Relaxed structures: MnPd5S

In MnPd5S, one Mn atom in 4 was replaced by Mg, V or Co. All runs used one cell of 28 atoms, in which the atoms and the lattice relaxed.

MnPd5S (P4/mmm), spin-polarized, relaxed in r2SCAN:
{"group": "P4/mmm", "cell": {"a": 3.936, "c": 6.857}, "sites": [["Mn", "1a", 0, 0, 0], ["Pd", "1c", 0.5, 0.5, 0], ["Pd", "4i", 0, 0.5, 0.287], ["S", "1d", 0.5, 0.5, 0.5]]}

MnPd5S (P4/mmm), spin-polarized, relaxed in PBEsol:
{"group": "P4/mmm", "cell": {"a": 3.9, "c": 6.76}, "sites": [["Mn", "1a", 0, 0, 0], ["Pd", "1c", 0.5, 0.5, 0], ["Pd", "4i", 0, 0.5, 0.2876], ["S", "1d", 0.5, 0.5, 0.5]]}

MnPd5S (P4/mmm), spin-polarized, relaxed in r2SCAN+rVV10:
{"group": "P4/mmm", "cell": {"a": 3.919, "c": 6.826}, "sites": [["Mn", "1a", 0, 0, 0], ["Pd", "1c", 0.5, 0.5, 0], ["Pd", "4i", 0, 0.5, 0.2869], ["S", "1d", 0.5, 0.5, 0.5]]}

Mg substituting for Mn in MnPd5S (P4/mmm), 1 in 4, spin-polarized, relaxed in r2SCAN:
{"group": "I4/mmm", "cell": {"a": 7.874, "c": 13.724}, "sites": [["Mg", "2a", 0, 0, 0], ["Mn", "2b", 0, 0, 0.5], ["Mn", "4c", 0, 0.5, 0], ["Pd", "8h", 0.2491, 0.2491, 0.5], ["Pd", "16n", 0, 0.2498, 0.3565], ["Pd", "16n", 0, 0.2509, 0.1439], ["S", "8f", 0.25, 0.25, 0.25]]}

Mg substituting for Mn in MnPd5S (P4/mmm), 1 in 4, spin-polarized, relaxed in PBEsol:
{"group": "I4/mmm", "cell": {"a": 7.804, "c": 13.548}, "sites": [["Mg", "2a", 0, 0, 0], ["Mn", "2b", 0, 0, 0.5], ["Mn", "4c", 0, 0.5, 0], ["Pd", "8h", 0.2483, 0.2483, 0.5], ["Pd", "16n", 0, 0.2495, 0.356], ["Pd", "16n", 0, 0.2519, 0.1447], ["S", "8f", 0.25, 0.25, 0.25]]}

Mg substituting for Mn in MnPd5S (P4/mmm), 1 in 4, spin-polarized, relaxed in r2SCAN+rVV10:
{"group": "I4/mmm", "cell": {"a": 7.84, "c": 13.661}, "sites": [["Mg", "2a", 0, 0, 0], ["Mn", "2b", 0, 0, 0.5], ["Mn", "4c", 0, 0.5, 0], ["Pd", "8h", 0.2492, 0.2492, 0.5], ["Pd", "16n", 0, 0.2498, 0.3565], ["Pd", "16n", 0, 0.251, 0.144], ["S", "8f", 0.25, 0.25, 0.25]]}

V substituting for Mn in MnPd5S (P4/mmm), 1 in 4, spin-polarized, relaxed in r2SCAN:
{"group": "I4/mmm", "cell": {"a": 7.881, "c": 13.676}, "sites": [["Mn", "2b", 0, 0, 0.5], ["Mn", "4c", 0, 0.5, 0], ["Pd", "8h", 0.2482, 0.2482, 0], ["Pd", "16n", 0, 0.2474, 0.1422], ["Pd", "16n", 0, 0.2504, 0.357], ["S", "8f", 0.25, 0.25, 0.25], ["V", "2a", 0, 0, 0]]}

V substituting for Mn in MnPd5S (P4/mmm), 1 in 4, spin-polarized, relaxed in PBEsol:
{"group": "I4/mmm", "cell": {"a": 7.802, "c": 13.502}, "sites": [["Mn", "2b", 0, 0, 0.5], ["Mn", "4c", 0, 0.5, 0], ["Pd", "8h", 0.247, 0.247, 0], ["Pd", "16n", 0, 0.2464, 0.1423], ["Pd", "16n", 0, 0.2509, 0.3567], ["S", "8f", 0.25, 0.25, 0.25], ["V", "2a", 0, 0, 0]]}

V substituting for Mn in MnPd5S (P4/mmm), 1 in 4, spin-polarized, relaxed in r2SCAN+rVV10:
{"group": "I4/mmm", "cell": {"a": 7.854, "c": 13.591}, "sites": [["Mn", "2b", 0, 0, 0.5], ["Mn", "4c", 0, 0.5, 0], ["Pd", "8h", 0.2499, 0.2499, 0], ["Pd", "16n", 0, 0.2472, 0.1418], ["Pd", "16n", 0, 0.2505, 0.3565], ["S", "8f", 0.25, 0.25, 0.25], ["V", "2a", 0, 0, 0]]}

Co substituting for Mn in MnPd5S (P4/mmm), 1 in 4, spin-polarized, relaxed in r2SCAN:
{"group": "I4/mmm", "cell": {"a": 7.862, "c": 13.684}, "sites": [["Co", "2a", 0, 0, 0], ["Mn", "2b", 0, 0, 0.5], ["Mn", "4c", 0, 0.5, 0], ["Pd", "8h", 0.2492, 0.2492, 0], ["Pd", "16n", 0, 0.248, 0.1424], ["Pd", "16n", 0, 0.2504, 0.3565], ["S", "8f", 0.25, 0.25, 0.25]]}

Co substituting for Mn in MnPd5S (P4/mmm), 1 in 4, spin-polarized, relaxed in PBEsol:
{"group": "I4/mmm", "cell": {"a": 7.781, "c": 13.518}, "sites": [["Co", "2a", 0, 0, 0], ["Mn", "2b", 0, 0, 0.5], ["Mn", "4c", 0, 0.5, 0], ["Pd", "8h", 0.2495, 0.2495, 0], ["Pd", "16n", 0, 0.2476, 0.1426], ["Pd", "16n", 0, 0.2506, 0.356], ["S", "8f", 0.25, 0.25, 0.25]]}

Co substituting for Mn in MnPd5S (P4/mmm), 1 in 4, spin-polarized, relaxed in r2SCAN+rVV10:
{"group": "I4/mmm", "cell": {"a": 7.828, "c": 13.62}, "sites": [["Co", "2a", 0, 0, 0], ["Mn", "2b", 0, 0, 0.5], ["Mn", "4c", 0, 0.5, 0], ["Pd", "8h", 0.2494, 0.2494, 0], ["Pd", "16n", 0, 0.248, 0.1424], ["Pd", "16n", 0, 0.2505, 0.3564], ["S", "8f", 0.25, 0.25, 0.25]]}
